Relaxed structures from a DFT study of O at the coincidence interface of Rh(111) with TiN(001)

They can include metastable forms and reference structures, such as a clean host or a free molecule. Learned potentials proposed many of the starting structures, and made any amorphous part.

A slab (N44ORh95Ti44), relaxed in r2SCAN with the first 38 atoms held:
184
Lattice="-2.6874 9.3093 0 -10.7495 0 0 0 0 32.61" pbc="T T F"
N -4.193 0.887 12.735
N -5.904 3.469 12.844
N -7.606 6.022 12.847
N -11.761 6.814 12.827
N -0.064 0.025 12.911
Ti -2.164 0.435 12.9
Ti -6.222 1.343 12.895
N -8.317 1.757 12.895
N -1.761 2.547 12.899
Ti -3.831 2.932 12.887
Ti -7.936 3.831 12.899
N -10.029 4.297 12.882
N -3.457 5.067 12.876
Ti -5.543 5.539 12.877
Ti -9.648 6.369 12.945
Ti -3.11 7.27 12.93
N -5.158 7.612 12.86
Ti -7.256 8.15 12.896
N -9.307 8.539 12.862
Ti -10.439 2.173 12.973
Ti -1.404 4.754 12.988
Ti -11.348 8.917 12.976
Rh -7.676 2.021 15.012
Rh -2.211 2.111 14.989
Rh -6.253 4.283 15.011
Rh -3.568 4.478 14.965
Rh -7.611 6.613 14.961
Rh -4.902 6.829 14.988
Rh -8.946 8.991 14.985
Rh -3.489 9.085 15.049
Rh -9.053 4.38 15.123
Rh -4.891 2.052 15.178
Rh -2.175 6.724 15.238
Rh -6.227 9.084 15.172
Rh -10.323 6.718 15.317
Rh -10.283 2.064 15.375
Rh -11.627 4.394 15.357
Rh -11.631 9.037 15.354
O -3.446 5.119 4.396
Ti -3.45 5.12 6.027
N -2.105 0.466 6.516
N -6.264 1.315 6.513
N -10.414 2.168 6.527
N -3.819 2.985 6.538
N -7.97 3.858 6.521
N -5.542 5.547 6.542
N -9.691 6.39 6.521
N -3.081 7.256 6.545
N -7.242 8.078 6.506
N -11.398 8.934 6.525
N -1.36 4.696 6.553
Ti -0.032 0.063 6.684
Ti -4.182 0.87 6.654
Ti -8.344 1.734 6.685
Ti -1.744 2.597 6.679
Ti -5.897 3.434 6.664
Ti -10.035 4.268 6.681
Ti -7.623 5.981 6.672
Ti -11.764 6.809 6.673
Ti -5.149 7.644 6.667
Ti -9.325 8.513 6.675
N -4.183 0.896 8.617
N -5.891 3.429 8.638
N -7.599 5.961 8.647
N -11.762 6.817 8.649
N -5.161 7.659 8.641
N -0.035 0.04 8.66
Ti -2.111 0.463 8.664
Ti -6.255 1.312 8.663
N -8.34 1.74 8.663
Ti -10.415 2.176 8.692
N -1.743 2.585 8.658
Ti -3.808 3.07 8.652
Ti -7.966 3.86 8.676
N -10.06 4.283 8.656
Ti -1.428 4.712 8.665
N -3.448 5.12 8.705
Ti -5.473 5.533 8.652
Ti -9.695 6.39 8.676
Ti -3.091 7.174 8.663
Ti -7.243 8.07 8.658
N -9.322 8.505 8.65
Ti -11.402 8.936 8.682
Ti -4.182 0.87 10.694
Ti -8.344 1.739 10.748
Ti -1.742 2.588 10.744
Ti -5.898 3.454 10.713
Ti -7.623 6.003 10.73
Ti -5.149 7.627 10.721
Ti -9.327 8.523 10.729
Ti -0.035 0.05 10.754
N -2.105 0.458 10.797
N -6.268 1.324 10.79
N -10.417 2.158 10.835
N -3.818 3.008 10.787
N -7.974 3.86 10.807
Ti -10.047 4.275 10.765
N -1.376 4.695 10.826
Ti -3.437 5.109 10.823
N -5.523 5.541 10.791
N -9.685 6.398 10.813
Ti -11.763 6.807 10.762
N -3.084 7.227 10.814
N -7.242 8.087 10.788
N -11.398 8.936 10.825
Rh -6.308 1.256 17.309
Rh -7.642 3.594 17.307
Rh -4.937 3.608 17.324
Rh -6.279 5.913 17.26
Rh -3.609 5.964 17.315
Rh -7.637 8.236 17.301
Rh -4.933 8.284 17.338
Rh -3.597 1.286 17.356
Rh -0.929 1.282 17.41
Rh -2.281 3.615 17.377
Rh -8.96 5.929 17.386
Rh -8.951 1.288 17.488
Rh -10.3 3.608 17.503
Rh -11.653 5.93 17.5
Rh -13.008 8.257 17.451
Rh -10.296 8.271 17.461
Rh -4.942 0.494 19.538
Rh -6.28 2.83 19.522
Rh -3.609 2.829 19.536
Rh -7.611 5.154 19.526
Rh -4.943 5.157 19.5
Rh -6.282 7.474 19.506
Rh -10.323 0.5 19.599
Rh -7.61 0.501 19.6
Rh -2.263 0.502 19.563
Rh -8.95 2.83 19.611
Rh -0.929 2.837 19.603
Rh -10.299 5.16 19.617
Rh -2.28 5.161 19.581
Rh -11.657 7.485 19.621
Rh -8.95 7.477 19.569
Rh -3.618 7.485 19.559
Rh -4.944 6.705 21.747
Rh -4.944 2.049 21.762
Rh -10.312 2.055 21.789
Rh -7.619 2.053 21.778
Rh -2.263 2.05 21.771
Rh -11.66 4.382 21.78
Rh -8.961 4.384 21.78
Rh -6.281 4.376 21.758
Rh -3.607 4.38 21.751
Rh -10.312 6.714 21.793
Rh -7.621 6.702 21.76
Rh -2.253 6.707 21.781
Rh -11.657 9.035 21.796
Rh -8.961 9.032 21.768
Rh -6.287 9.024 21.761
Rh -3.603 9.031 21.766
Rh -6.281 1.27 23.945
Rh -3.602 1.268 23.937
Rh -0.913 1.269 23.937
Rh -10.317 3.608 23.948
Rh -4.938 3.604 23.938
Rh -2.256 3.607 23.933
Rh -6.283 5.929 23.939
Rh -3.591 5.931 23.941
Rh -7.632 8.259 23.945
Rh -4.938 8.253 23.936
Rh -8.968 1.26 23.96
Rh -7.623 3.604 23.952
Rh -8.978 5.941 23.958
Rh -11.66 5.967 24
Rh -12.981 8.238 23.989
Rh -10.339 8.244 24.006
Rh -10.332 0.512 26.075
Rh -7.615 0.527 26.085
Rh -4.941 0.507 26.1
Rh -2.256 0.495 26.09
Rh -8.976 2.832 26.108
Rh -6.287 2.817 26.103
Rh -3.597 2.829 26.094
Rh -0.91 2.826 26.092
Rh -10.305 5.143 26.079
Rh -4.943 5.134 26.099
Rh -2.269 5.128 26.074
Rh -7.627 5.152 26.108
Rh -8.94 7.477 26.09
Rh -6.281 7.475 26.101
Rh -3.627 7.478 26.077

A slab (N44ORh96Ti44), relaxed in r2SCAN with the first 38 atoms held:
185
Lattice="-2.6874 9.3093 0 -10.7495 0 0 0 0 32.61" pbc="T T F"
N -4.193 0.887 12.735
N -5.904 3.469 12.844
N -7.606 6.022 12.847
N -11.761 6.814 12.827
N -0.064 0.025 12.911
Ti -2.164 0.435 12.9
Ti -6.222 1.343 12.895
N -8.317 1.757 12.895
N -1.761 2.547 12.899
Ti -3.831 2.932 12.887
Ti -7.936 3.831 12.899
N -10.029 4.297 12.882
N -3.457 5.067 12.876
Ti -5.543 5.539 12.877
Ti -9.648 6.369 12.945
Ti -3.11 7.27 12.93
N -5.158 7.612 12.86
Ti -7.256 8.15 12.896
N -9.307 8.539 12.862
Ti -10.439 2.173 12.973
Ti -1.404 4.754 12.988
Ti -11.348 8.917 12.976
Rh -7.676 2.021 15.012
Rh -2.211 2.111 14.989
Rh -6.253 4.283 15.011
Rh -3.568 4.478 14.965
Rh -7.611 6.613 14.961
Rh -4.902 6.829 14.988
Rh -8.946 8.991 14.985
Rh -3.489 9.085 15.049
Rh -9.053 4.38 15.123
Rh -4.891 2.052 15.178
Rh -2.175 6.724 15.238
Rh -6.227 9.084 15.172
Rh -10.323 6.718 15.317
Rh -10.283 2.064 15.375
Rh -11.627 4.394 15.357
Rh -11.631 9.037 15.354
N -2.106 0.466 6.51
N -6.268 1.318 6.504
N -10.417 2.161 6.524
N -3.818 3.008 6.507
N -7.977 3.857 6.516
N -1.376 4.699 6.519
N -5.529 5.545 6.509
N -9.686 6.393 6.515
N -3.086 7.236 6.518
N -7.241 8.084 6.502
N -11.396 8.932 6.517
Ti -0.032 0.046 6.689
Ti -4.185 0.891 6.657
Ti -8.344 1.738 6.686
Ti -1.737 2.585 6.685
Ti -5.9 3.433 6.671
Ti -10.052 4.276 6.686
Ti -3.448 5.12 6.681
Ti -7.612 5.971 6.677
Ti -11.761 6.815 6.679
Ti -5.159 7.658 6.674
Ti -9.324 8.509 6.676
N -4.187 0.892 8.623
N -5.896 3.43 8.644
N -5.164 7.662 8.65
N -0.032 0.045 8.668
Ti -2.11 0.463 8.67
Ti -6.264 1.319 8.665
N -8.343 1.737 8.664
Ti -10.416 2.161 8.694
N -1.741 2.583 8.665
Ti -3.819 3.006 8.666
Ti -7.976 3.855 8.678
N -10.052 4.276 8.664
Ti -1.374 4.699 8.682
N -3.451 5.123 8.662
Ti -5.53 5.547 8.669
N -7.609 5.969 8.653
Ti -9.687 6.393 8.678
N -11.76 6.815 8.655
Ti -3.084 7.235 8.68
Ti -7.24 8.087 8.661
N -9.321 8.508 8.651
Ti -11.398 8.932 8.684
Ti -4.185 0.886 10.699
Ti -5.901 3.45 10.719
Ti -7.619 5.996 10.734
Ti -5.155 7.638 10.73
Ti -9.326 8.521 10.732
Ti -0.032 0.042 10.761
N -2.105 0.458 10.8
N -6.27 1.323 10.791
Ti -8.345 1.738 10.752
N -10.417 2.158 10.836
Ti -1.737 2.578 10.754
N -3.818 3.003 10.791
N -7.976 3.859 10.808
Ti -10.054 4.28 10.769
N -1.373 4.693 10.83
Ti -3.437 5.102 10.754
N -5.529 5.545 10.794
N -9.684 6.399 10.814
Ti -11.759 6.814 10.769
N -3.085 7.234 10.817
N -7.243 8.088 10.789
N -11.397 8.937 10.827
Rh -6.309 1.255 17.31
Rh -3.595 1.29 17.344
Rh -7.642 3.593 17.307
Rh -4.935 3.608 17.325
Rh -6.279 5.912 17.259
Rh -3.609 5.966 17.317
Rh -7.638 8.237 17.299
Rh -4.932 8.284 17.336
Rh -0.927 1.28 17.41
Rh -2.282 3.616 17.379
Rh -8.96 5.929 17.388
Rh -8.951 1.287 17.492
Rh -10.299 3.607 17.502
Rh -11.653 5.929 17.502
Rh -13.007 8.257 17.454
Rh -10.296 8.271 17.465
Rh -4.942 0.493 19.526
Rh -6.286 2.83 19.525
Rh -3.611 2.832 19.533
Rh -7.612 5.154 19.527
Rh -4.945 5.16 19.499
Rh -6.283 7.474 19.507
Rh -10.323 0.5 19.606
Rh -7.609 0.502 19.607
Rh -2.266 0.499 19.553
Rh -8.95 2.831 19.615
Rh -0.924 2.83 19.595
Rh -10.297 5.162 19.621
Rh -2.28 5.164 19.584
Rh -11.658 7.486 19.622
Rh -8.949 7.479 19.573
Rh -3.62 7.487 19.563
Rh -4.936 2.053 21.74
Rh -2.277 2.054 21.745
Rh -4.948 6.704 21.748
Rh -10.321 2.055 21.796
Rh -7.614 2.054 21.79
Rh -11.664 4.368 21.767
Rh -8.961 4.381 21.784
Rh -6.28 4.372 21.758
Rh -3.61 4.382 21.756
Rh -10.312 6.705 21.8
Rh -7.62 6.7 21.762
Rh -2.255 6.703 21.787
Rh -11.657 9.04 21.796
Rh -8.961 9.036 21.784
Rh -6.29 9.031 21.753
Rh -3.607 9.036 21.781
Rh -3.602 1.27 23.934
Rh -4.943 3.591 23.941
Rh -2.259 3.601 23.936
Rh -6.281 5.926 23.94
Rh -3.606 5.928 23.94
Rh -13.007 8.261 23.948
Rh -7.627 8.254 23.949
Rh -4.946 8.255 23.941
Rh -8.971 1.28 23.958
Rh -6.292 1.265 23.979
Rh -0.904 1.272 23.966
Rh -10.32 3.612 23.956
Rh -7.621 3.6 23.959
Rh -11.664 5.948 23.977
Rh -8.966 5.933 23.959
Rh -10.315 8.263 23.957
Rh -4.943 0.487 26.106
Rh -2.25 0.501 26.093
Rh -6.286 2.812 26.108
Rh -3.6 2.824 26.093
Rh -0.914 2.821 26.096
Rh -8.973 2.892 26.108
Rh -7.617 5.15 26.11
Rh -4.942 5.134 26.099
Rh -10.325 5.175 26.107
Rh -2.259 5.16 26.096
Rh -8.919 7.456 26.108
Rh -6.28 7.477 26.104
Rh -3.651 7.452 26.096
Rh -10.345 0.521 26.196
Rh -7.601 0.513 26.206
Rh -11.668 7.454 26.199
O -11.665 9.036 27.391
